Relaxed surfaces of Y3SbW2O12 (P2)

Miller indices refer to the conventional cell with roughly a = 7.6 Å, b = 5.4 Å, c = 11.5 Å, beta = 104.6°. A slab's termination, or an adsorbate's site, needn't be the most stable one. Unless it was free, the lattice is the bulk crystal's, which may come from another functional.

A (013) slab (96 O, 8 Sb, 16 W and 24 Y atoms), relaxed in r2SCAN with the first 58 atoms held:
144
Lattice="7.6527 0 0 -2.8873 19.5473 0 0 0 27.3729" pbc="T T F"
O 3.554 11.241 11.522
O 4.517 18.912 11.512
O 2.22 8.936 11.561
W 3.166 1.008 11.889
W 1.714 10.837 11.939
O -1.501 15.263 11.887
Y 2.383 17.835 11.937
Y 7.021 1.491 11.974
Y 0.631 14.523 11.975
Y -1.444 17.527 12.149
O 4.957 0.545 12.193
O 4.099 5.164 12.159
Y 0 7.683 12.197
Sb 5.431 10.777 12.233
Sb 2.222 4.333 12.337
Y 3.826 7.491 12.329
W 5.939 4.629 12.387
W 4.487 14.429 12.456
O 0.215 9.902 12.619
O 4.028 16.337 12.705
O 1.726 6.33 12.799
O 2.695 13.98 12.78
O 5.485 12.906 12.908
O 3.427 2.46 13.03
O -0.215 3.66 13.016
O 2.168 0.041 13.15
O 0.738 16.582 13.061
O 5.926 6.637 13.245
O 2.004 11.405 13.639
O 4.226 9.46 13.734
O 0.248 14.194 14.126
O 6.964 1.208 14.266
O 5.432 4.302 14.297
O 2.762 18.369 14.29
O -1.386 16.961 14.357
O 0.689 7.858 14.461
O 2.22 4.512 14.603
O 3.554 6.818 14.564
O 4.517 14.488 14.554
O -1.501 10.839 14.929
W 0.278 16.132 14.931
W 1.714 6.413 14.981
Y 0.631 10.1 15.017
Y 2.383 13.412 14.979
Y 4.134 16.614 15.016
O 4.099 0.74 15.201
Y 0 3.259 15.239
Y -1.444 13.104 15.191
O 2.07 15.668 15.236
Sb 5.431 6.354 15.275
W 5.939 0.205 15.429
Y 3.826 3.067 15.371
Sb -0.665 19.457 15.379
W 4.487 10.006 15.498
O 0.215 5.478 15.661
O 4.028 11.913 15.747
O 1.726 1.906 15.841
O 2.695 9.556 15.822
O 2.594 6.208 7.522
O 4.053 18.719 7.563
O 0.825 16.38 8.089
O 3.199 3.518 8.35
O 5.86 7.557 8.321
O -0.525 10.034 8.326
O 3.436 15.324 8.334
O -0.472 3.656 8.427
O 5.505 13.043 8.357
O 1.45 0.342 8.611
O 1.981 13.218 8.604
O 4.325 9.812 8.705
W 3.135 5.377 8.931
Y -0.529 5.729 9.013
Sb 5.345 14.889 9.007
W 1.715 15.12 8.975
Y 1.317 2.435 9.096
Y 5.254 2.793 9.079
Y 0.193 18.557 9.053
O 4.981 5.083 9.181
W 5.892 9.085 9.209
Y -0.033 12.124 9.209
W 4.412 18.915 9.229
Sb 2.003 8.64 9.403
Y 3.806 11.953 9.359
O 6.871 1.246 9.649
O -1.926 17.605 9.623
O 0.062 14.329 9.719
O 2.676 18.345 9.706
O 1.571 4.853 9.805
O 1.705 10.688 9.84
O 3.644 1.315 10.035
O 0.247 7.877 9.952
O 3.202 6.906 10.117
O 5.901 11.162 10.314
O 4.272 13.974 10.599
O 1.986 15.795 10.633
O 5.558 8.608 11.069
O 0.26 18.546 11.149
O -0.727 5.628 11.223
O 1.507 1.898 11.284
O 5.614 3.229 11.266
O 0.706 12.286 11.429
O 5.492 8.463 15.932
O 4.601 18.739 15.988
O 0.712 12.173 16.096
O 0.583 17.549 16.054
O -0.642 15.134 16.304
O 5.945 2.346 16.434
O 4.088 5.122 16.677
O 2.051 6.946 16.668
O 0.231 9.762 17.088
O 2.909 13.984 17.158
O 4.392 16.159 17.226
O 2.572 19.36 17.239
O -1.502 12.606 17.404
O 3.557 2.514 17.532
O 2.361 0.08 17.625
O 4.532 10.088 17.553
O 0.809 3.501 17.654
O 6.208 6.326 17.969
Y 2.29 8.947 17.977
W 0.205 11.733 18.016
Y 4.03 12.172 17.998
W 1.673 1.926 18.137
Y 0.69 5.788 18.132
Y 6.316 8.65 18.197
Y 0.984 18.057 18.202
Y 4.828 18.342 18.165
W 3.087 15.421 18.322
O 1.2 15.767 18.302
Sb 5.309 2.232 18.386
W 4.368 5.654 18.386
O 2.035 11.157 18.428
Sb -0.724 15.094 18.365
O 0.12 0.986 18.467
O 4.138 7.497 18.674
O -1.001 17.121 18.661
O 0.672 7.79 18.891
O 0.566 13.267 18.869
O 5.318 4.17 19.064
O 2.754 5.295 19.074
O 3.044 17.244 19.052
O -0.772 10.768 19.178
O 3.836 14.436 19.55
O 2.233 2.113 19.747

A (21-1) slab (96 O, 8 Sb, 16 W and 24 Y atoms), relaxed in r2SCAN with the first 58 atoms held:
144
Lattice="12.6427 0 0 6.3075 11.5791 0 0 0 27.7165" pbc="T T F"
O 11.155 8.395 11.706
O 1.85 2.794 11.778
O 14.245 7.66 11.845
Y 9.985 2.811 11.87
Sb 3.875 3.301 12.072
Y 9.88 6.453 12.09
W 6.73 8.981 12.051
W 12.993 9.023 12.072
O 14.293 10.376 12.103
O 5.402 5.061 12.181
Y 6.885 0.924 12.306
Y 0.6 0.984 12.356
Y 9.832 10.188 12.387
Y 3.853 6.935 12.491
O 8.383 8.349 12.454
O 12.162 3.083 12.591
W 7.12 4.462 12.59
W 13.369 4.481 12.591
O 12.137 5.803 12.761
Sb 16.407 10.461 12.82
O 11.941 10.674 12.829
O 15.276 5.031 12.867
O 8.914 1.374 13.244
O 9.141 4.399 13.153
O 5.967 7.652 13.224
O 5.972 10.314 13.341
O 2.647 0.469 13.439
O 6.315 2.865 13.358
O 12.809 8.454 13.849
O 15.928 8.753 13.867
O 7.104 5.213 14.309
O 10.024 6.837 14.408
O 13.491 4.495 14.48
O 13.23 1.2 14.62
O 3.562 2.733 14.609
O 10.055 9.54 14.563
O 7.127 0.553 14.814
O 4.13 6.531 14.887
Y 12.265 6.548 14.978
O 16.524 11.396 14.953
W 2.702 1.139 15.16
W 8.966 1.181 15.181
O 10.265 2.534 15.211
Sb 6.155 7.038 15.181
Y 12.16 10.19 15.198
O 7.682 8.798 15.289
Y 9.165 4.661 15.415
Y 5.804 2.346 15.496
Y 2.88 4.72 15.465
O 4.355 0.506 15.563
Y 6.133 10.672 15.6
O 14.442 6.82 15.699
W 9.4 8.199 15.698
W 15.649 8.218 15.7
Sb 12.38 2.618 15.928
O 7.913 2.832 15.938
O 14.417 9.539 15.87
O 4.913 8.767 15.976
O 11.399 1.245 7.723
O 3.665 4.928 7.662
O 5.85 1.957 8.275
O 9.184 4.836 8.313
O 11.817 10.838 8.349
O 11.607 6.789 8.368
O 5.447 6.925 8.427
O 12.122 4.132 8.552
O 15.129 8.583 8.712
O 8.471 8.854 8.68
O 3.265 1.481 8.804
W 4.61 5.345 9.033
W 10.821 5.266 9.012
Y 14.017 10.547 8.961
O 6.301 4.616 9.128
O 5.958 10.566 9.089
Sb 7.957 10.72 9.086
Y 7.707 2.762 9.202
O 16.167 10.99 9.213
W 4.851 0.818 9.262
Y 7.693 6.633 9.252
Y 10.731 8.767 9.3
Y 17.242 8.875 9.309
W 11.166 0.787 9.365
Y 14.137 3.185 9.502
O 9.851 2.137 9.668
Sb 14.232 7.121 9.693
O 12.941 1.47 9.904
O 9.721 6.91 9.938
O 7.264 0.704 10.057
O 3.702 4.026 10.145
O 12.935 8.98 10.103
O 3.627 6.637 10.194
O 10.101 10.724 10.213
O 6.563 8.154 10.462
O 10.675 4.738 10.758
O 13.617 4.939 10.785
O 4.964 1.455 10.992
O 7.739 3.103 11.32
O 7.589 10.557 11.278
O 7.771 5.754 11.373
O 11.143 0.706 11.478
O 17.188 9.052 11.524
O 11.201 5.072 16.274
O 11.373 8.172 16.254
O 8.262 11.474 16.277
O 8.605 6.61 16.438
O 1.987 2.527 16.454
O 4.838 4.181 16.686
O 8.776 0.601 16.995
O 11.814 0.897 17.017
O 6.041 6.454 17.446
O 12.274 10.589 17.397
O 9.342 9.013 17.457
O 6.026 1.688 17.578
O 15.749 7.966 17.623
O 15.264 5.083 17.762
O 6.372 10.172 17.838
O 9.446 4.216 18.008
O 12.598 3.518 18.083
Y 8.038 2.371 18.239
O 12.68 6.275 18.209
Y 14.502 10.309 18.171
W 5.027 4.863 18.431
W 11.246 4.889 18.404
Y 5.244 8.264 18.396
Y 2.23 2.929 18.527
Y 8.121 6.202 18.518
Y 11.486 8.376 18.458
W 5.343 0.235 18.705
W 11.294 0.365 18.721
O 3.743 1.102 18.777
O 10.259 6.587 18.801
Sb 8.113 9.969 18.77
O 6.74 4.35 18.9
O 16.656 10.355 18.949
Sb 14.497 6.655 18.959
O 13.615 8.558 18.996
O 10.051 1.526 19.192
O 7.38 8.185 19.282
O 4.121 3.684 19.426
O 4.574 6.337 19.427
O 6.991 0.44 19.531
O 11.06 10.319 19.585
O 12.61 0.602 19.82
O 11.286 4.482 20.073

A (110) slab (72 O, 6 Sb, 12 W and 18 Y atoms), relaxed in r2SCAN with the first 56 atoms held:
108
Lattice="9.3481 0 0 -2.3636 11.1995 0 0 0 30.1925" pbc="T T F"
O 5.34 5.696 11.885
Y 6.173 11.028 11.919
O 0.639 5.636 11.997
O -0.558 11.192 12.08
O 6.287 0.067 12.157
O 4.955 9.006 12.158
O 5.919 3.341 12.401
Y -0.069 3.475 12.506
O 2.741 7.56 12.818
W 3.263 9.299 12.837
O -0.029 8.561 13.049
W -0.559 6.773 13.084
Sb 5.087 1.436 13.219
O 8.447 1.575 13.522
O 8.109 4.895 13.729
O 3.332 4.928 13.801
O 7.105 7.16 13.813
O 2.072 10.551 13.849
Y 5.862 5.113 14.023
O 6.75 10.437 14.038
O 2.988 1.789 14.175
Y -0.177 10.675 14.281
O 1.102 3.541 14.463
O 0.59 6.542 14.549
O 3.826 9.001 14.619
W 2.887 3.444 15.03
Y 2.798 6.826 15.042
O 4.829 3.428 15.159
Sb 6.361 8.732 15.216
O 6.542 0.94 15.338
W 8.433 0.922 15.25
O 4.922 6.382 15.668
O -1 8.987 15.694
O 0.918 0.721 15.817
Y -0.139 4.833 15.893
O 8.386 2.54 16.07
O 2.256 5.046 16.231
O 6.904 4.985 16.343
Y 3.089 10.377 16.266
O 5.707 10.541 16.426
O 1.872 8.355 16.505
O 0.84 10.616 16.504
O 2.836 2.691 16.747
Y 6.196 2.824 16.853
O -0.342 6.91 17.164
W 0.179 8.648 17.183
W 5.706 6.122 17.431
O 6.235 7.91 17.395
Sb 2.003 0.786 17.566
O 5.364 0.924 17.869
O 5.026 4.244 18.076
O 0.249 4.277 18.148
O 4.021 6.509 18.16
O -1.012 9.901 18.196
Y 2.779 4.463 18.369
O 3.666 9.786 18.385
O 3.037 6.566 7.441
Y 3.072 4.358 8.384
O 2.914 9.343 8.481
W 2.494 7.636 8.775
O 0.7 7.617 8.908
O 2.318 2.43 9.084
O 1.741 5.322 9.544
O 6.592 5.575 9.531
O 2.778 0.011 9.706
O 6.002 2.428 9.789
Y -0.403 5.768 9.901
O 4.278 4.334 10.04
Y 4.97 0.092 10.069
O 3.622 7.217 10.145
O 7.015 9.553 10.519
W 6.094 4.014 10.644
W 2.104 1.64 10.714
O 0.278 1.547 10.815
O 8.002 3.968 10.786
Y 5.908 7.466 10.778
Sb -0.316 9.543 10.857
O -1.328 7.059 11.319
O 2.2 9.58 11.29
O 3.954 1.418 11.47
Y 2.976 5.435 11.633
O 2.089 3.212 11.675
O -0.09 1.14 18.61
O 7.424 2.895 18.708
Y 6.004 10.086 18.682
O 6.849 5.922 18.906
O 0.957 8.441 18.938
O 3.329 0.336 19.342
Y -0.195 6.087 19.389
W -0.114 2.791 19.483
Sb 3.062 7.865 19.529
O 1.7 2.906 19.63
O 1.981 6.099 19.631
W 5.205 0.318 19.653
Y 6.35 4.043 20.14
O 5.555 8.324 20.114
O 4.746 11.174 20.24
Y 0.049 9.869 20.397
O 5.312 1.898 20.482
O -0.834 4.339 20.519
O 2.272 10.162 20.839
O -2.031 10.436 20.804
O -0.974 7.695 20.898
O 8.85 1.97 21.165
W 6.588 7.546 21.362
O 6.053 5.849 21.561
Sb 8.31 0.205 21.794
O 6.324 8.359 22.854
